Relaxed crystal structures

YZr5N6 (C2/m), relaxed in r2SCAN:
{"group": "C2/m", "cell": {"a": 5.669, "b": 9.816, "c": 5.674, "beta": 109.49}, "sites": [["Y", "2a", 0, 0, 0], ["Zr", "2d", 0, 0.5, 0.5], ["Zr", "4g", 0, 0.3337, 0], ["Zr", "4h", 0, 0.1657, 0.5], ["N", "4i", 0.2556, 0, 0.7469], ["N", "8j", 0.2443, 0.3301, 0.7427]]}
